Relaxed surfaces of MnCo4Ga3 (Pmmm)

Miller indices refer to the conventional cell with roughly a = 2.9 Å, b = 4.0 Å, c = 8.1 Å. A slab's termination, or an adsorbate's site, needn't be the most stable one. Unless it was free, the lattice is the bulk crystal's, which may come from another functional.

A (001) slab (8 Co, 6 Ga and 2 Mn atoms, net moment 10.1 μB), relaxed in r2SCAN with the first 8 atoms held:
16
Lattice="2.9456 0 0 0 3.9969 0 0 0 28.2848" pbc="T T F"
Ga 0 0 5.742
Co 1.473 1.998 5.954
Co 1.473 0 7.823
Ga 0 1.998 7.971
Mn 0 0 9.88
Co 1.473 1.998 9.88
Ga 0 1.998 11.814
Co 1.473 0 11.915
Ga 0 0 13.875
Co 1.473 1.998 13.863
Co 1.473 0 15.824
Ga 0 1.998 15.925
Co 1.473 1.998 17.838
Mn 0 0 17.884
Ga 0 1.998 19.807
Co 1.473 0 19.865

A (001) slab with O added as an adsorbate (32 Co, 24 Ga, 8 Mn and 1 O atoms, net moment 41.8 μB), relaxed in r2SCAN with the first 32 atoms held:
65
Lattice="5.8912 3.9969 0 -5.8912 3.9969 0 0 0 28.2848" pbc="T T F"
Ga 0 0 5.742
Ga -2.946 3.997 5.742
Ga 0 3.997 5.742
Ga 2.946 3.997 5.742
Co -1.473 1.998 5.954
Co 1.473 1.998 5.954
Co -1.473 5.995 5.954
Co 1.473 5.995 5.954
Co -4.418 3.997 7.823
Co -1.473 3.997 7.823
Co 1.473 3.997 7.823
Co 4.418 3.997 7.823
Ga -2.946 1.998 7.971
Ga 0 1.998 7.971
Ga 2.946 1.998 7.971
Ga 0 5.995 7.971
Mn 0 0 9.88
Co -1.473 1.998 9.88
Co 1.473 1.998 9.88
Mn -2.946 3.997 9.88
Mn 0 3.997 9.88
Mn 2.946 3.997 9.88
Co -1.473 5.995 9.88
Co 1.473 5.995 9.88
Ga -2.946 1.998 11.814
Ga 0 1.998 11.814
Ga 2.946 1.998 11.814
Ga 0 5.995 11.814
Co -4.418 3.997 11.915
Co -1.473 3.997 11.915
Co 1.473 3.997 11.915
Co 4.418 3.997 11.915
Co -1.471 1.992 13.87
Co 1.471 1.992 13.87
Ga -2.945 3.991 13.874
Ga 0 3.993 13.878
Ga 2.945 3.991 13.874
Co -1.474 5.989 13.866
Co 1.474 5.989 13.866
Ga 0 7.985 13.873
Co -4.417 3.984 15.829
Co -1.481 3.99 15.833
Co 1.481 3.99 15.833
Co 4.417 3.984 15.829
Ga 0 1.993 15.927
Ga -2.956 5.986 15.93
Ga 0 5.981 15.919
Ga 2.956 5.986 15.93
Co -1.479 5.976 17.839
Co 1.479 5.976 17.839
Co -1.457 1.986 17.867
Co 1.457 1.986 17.867
Mn -2.967 3.987 17.886
Mn 0 3.987 17.866
Mn 2.967 3.987 17.886
Mn 0 7.971 17.861
Ga -2.915 2.015 19.803
Ga 2.915 2.015 19.803
Ga 0 2.225 19.837
Ga 0 5.889 19.755
Co -4.452 3.939 19.944
Co 4.452 3.939 19.944
Co -1.555 4.055 19.875
Co 1.555 4.055 19.875
O 0 0.718 20.93

A (001) slab with O added as an adsorbate (32 Co, 24 Ga, 8 Mn and 1 O atoms, net moment 40.2 μB), relaxed in r2SCAN with the first 32 atoms held:
65
Lattice="5.8912 3.9969 0 -5.8912 3.9969 0 0 0 28.2848" pbc="T T F"
Co -4.418 3.997 5.92
Co -1.473 3.997 5.92
Co 1.473 3.997 5.92
Co 4.418 3.997 5.92
Ga -2.946 1.998 5.978
Ga 0 1.998 5.978
Ga 2.946 1.998 5.978
Ga 0 5.995 5.978
Mn 0 0 7.901
Co -1.473 1.998 7.947
Co 1.473 1.998 7.947
Mn -2.946 3.997 7.901
Mn 0 3.997 7.901
Mn 2.946 3.997 7.901
Co -1.473 5.995 7.947
Co 1.473 5.995 7.947
Ga -2.946 1.998 9.86
Ga 0 1.998 9.86
Ga 2.946 1.998 9.86
Ga 0 5.995 9.86
Co -4.418 3.997 9.96
Co -1.473 3.997 9.96
Co 1.473 3.997 9.96
Co 4.418 3.997 9.96
Ga 0 0 11.915
Co -1.473 1.998 11.915
Co 1.473 1.998 11.915
Ga -2.946 3.997 11.915
Ga 0 3.997 11.915
Ga 2.946 3.997 11.915
Co -1.473 5.995 11.915
Co 1.473 5.995 11.915
Co -4.42 4.003 13.875
Co -1.476 4.001 13.874
Co 1.476 4.001 13.874
Co 4.42 4.003 13.875
Ga -2.948 2.005 13.966
Ga 0 2.005 13.965
Ga 2.947 2.005 13.966
Ga 0 6 13.968
Mn 0 0.016 15.921
Co -1.474 2.013 15.893
Co 1.474 2.013 15.893
Mn -2.958 4.012 15.921
Mn 0 4.01 15.911
Mn 2.958 4.012 15.921
Co -1.473 6.002 15.898
Co 1.472 6.002 15.898
Ga -2.923 2.033 17.818
Ga 0 2.037 17.812
Ga 2.923 2.034 17.818
Ga 0 6.013 17.811
Co -1.491 4.023 17.945
Co 1.49 4.023 17.945
Co -4.451 4.04 17.988
Co 4.451 4.04 17.989
Co -1.58 6.004 19.806
Co 1.578 6.005 19.806
Co -1.398 2.136 19.935
Co 1.396 2.135 19.935
Ga -2.993 4.028 20.026
Ga 2.99 4.027 20.025
Ga 0 4.186 19.956
Ga -0.003 7.743 20.171
O -0.001 1.404 21.014

A (001) slab (32 Co, 24 Ga and 8 Mn atoms, net moment 40.7 μB), relaxed in r2SCAN with the first 32 atoms held:
64
Lattice="5.8912 3.9969 0 -5.8912 3.9969 0 0 0 28.2848" pbc="T T F"
Co -4.418 3.997 5.92
Co -1.473 3.997 5.92
Co 1.473 3.997 5.92
Co 4.418 3.997 5.92
Ga -2.946 1.998 5.978
Ga 0 1.998 5.978
Ga 2.946 1.998 5.978
Ga 0 5.995 5.978
Mn 0 0 7.901
Co -1.473 1.998 7.947
Co 1.473 1.998 7.947
Mn -2.946 3.997 7.901
Mn 0 3.997 7.901
Mn 2.946 3.997 7.901
Co -1.473 5.995 7.947
Co 1.473 5.995 7.947
Ga -2.946 1.998 9.86
Ga 0 1.998 9.86
Ga 2.946 1.998 9.86
Ga 0 5.995 9.86
Co -4.418 3.997 9.96
Co -1.473 3.997 9.96
Co 1.473 3.997 9.96
Co 4.418 3.997 9.96
Ga 0 0 11.915
Co -1.473 1.998 11.915
Co 1.473 1.998 11.915
Ga -2.946 3.997 11.915
Ga 0 3.997 11.915
Ga 2.946 3.997 11.915
Co -1.473 5.995 11.915
Co 1.473 5.995 11.915
Co -4.418 4.003 13.874
Co -1.473 4.003 13.874
Co 1.473 4.003 13.874
Co 4.418 4.003 13.874
Ga -2.946 2.006 13.968
Ga 0 2.006 13.968
Ga 2.946 2.006 13.968
Ga 0 6.003 13.968
Mn 0 0.019 15.914
Co -1.473 2.013 15.904
Co 1.473 2.013 15.904
Mn -2.945 4.016 15.914
Mn 0 4.015 15.914
Mn 2.945 4.016 15.914
Co -1.472 6.01 15.905
Co 1.472 6.01 15.905
Ga -2.946 2.037 17.824
Ga 0 2.037 17.823
Ga 2.946 2.037 17.824
Ga 0 6.034 17.825
Co -4.418 4.037 17.956
Co -1.473 4.038 17.956
Co 1.473 4.038 17.956
Co 4.418 4.037 17.956
Co -1.474 2.057 19.842
Co 1.475 2.057 19.842
Co -1.472 6.054 19.843
Co 1.472 6.054 19.843
Ga 0 0.048 20.041
Ga -2.946 4.044 20.04
Ga 0 4.043 20.039
Ga 2.946 4.044 20.04

A (001) slab (32 Co, 24 Ga and 8 Mn atoms, net moment 40.7 μB), relaxed in r2SCAN with the first 32 atoms held:
64
Lattice="5.8912 3.9969 0 -5.8912 3.9969 0 0 0 28.2848" pbc="T T F"
Ga 0 0 5.742
Ga -2.946 3.997 5.742
Ga 0 3.997 5.742
Ga 2.946 3.997 5.742
Co -1.473 1.998 5.954
Co 1.473 1.998 5.954
Co -1.473 5.995 5.954
Co 1.473 5.995 5.954
Co -4.418 3.997 7.823
Co -1.473 3.997 7.823
Co 1.473 3.997 7.823
Co 4.418 3.997 7.823
Ga -2.946 1.998 7.971
Ga 0 1.998 7.971
Ga 2.946 1.998 7.971
Ga 0 5.995 7.971
Mn 0 0 9.88
Co -1.473 1.998 9.88
Co 1.473 1.998 9.88
Mn -2.946 3.997 9.88
Mn 0 3.997 9.88
Mn 2.946 3.997 9.88
Co -1.473 5.995 9.88
Co 1.473 5.995 9.88
Ga -2.946 1.998 11.814
Ga 0 1.998 11.814
Ga 2.946 1.998 11.814
Ga 0 5.995 11.814
Co -4.418 3.997 11.915
Co -1.473 3.997 11.915
Co 1.473 3.997 11.915
Co 4.418 3.997 11.915
Co -1.473 1.994 13.867
Co 1.473 1.994 13.867
Ga -2.946 3.993 13.877
Ga 0 3.993 13.877
Ga 2.946 3.993 13.877
Co -1.473 5.991 13.867
Co 1.473 5.991 13.867
Ga 0 7.989 13.877
Co -4.419 3.995 15.831
Co -1.473 3.995 15.831
Co 1.473 3.995 15.831
Co 4.419 3.995 15.831
Ga 0 1.996 15.928
Ga -2.946 5.993 15.928
Ga 0 5.993 15.928
Ga 2.946 5.993 15.928
Co -1.473 1.996 17.842
Co 1.473 1.996 17.842
Co -1.473 5.993 17.842
Co 1.473 5.993 17.842
Mn -2.946 3.995 17.889
Mn 0 3.995 17.888
Mn 2.946 3.995 17.889
Mn 0 7.992 17.89
Ga 0 1.997 19.81
Ga -2.945 5.994 19.809
Ga 0 5.994 19.809
Ga 2.945 5.994 19.809
Co -4.418 3.996 19.872
Co -1.474 3.996 19.871
Co 1.474 3.996 19.871
Co 4.418 3.996 19.872
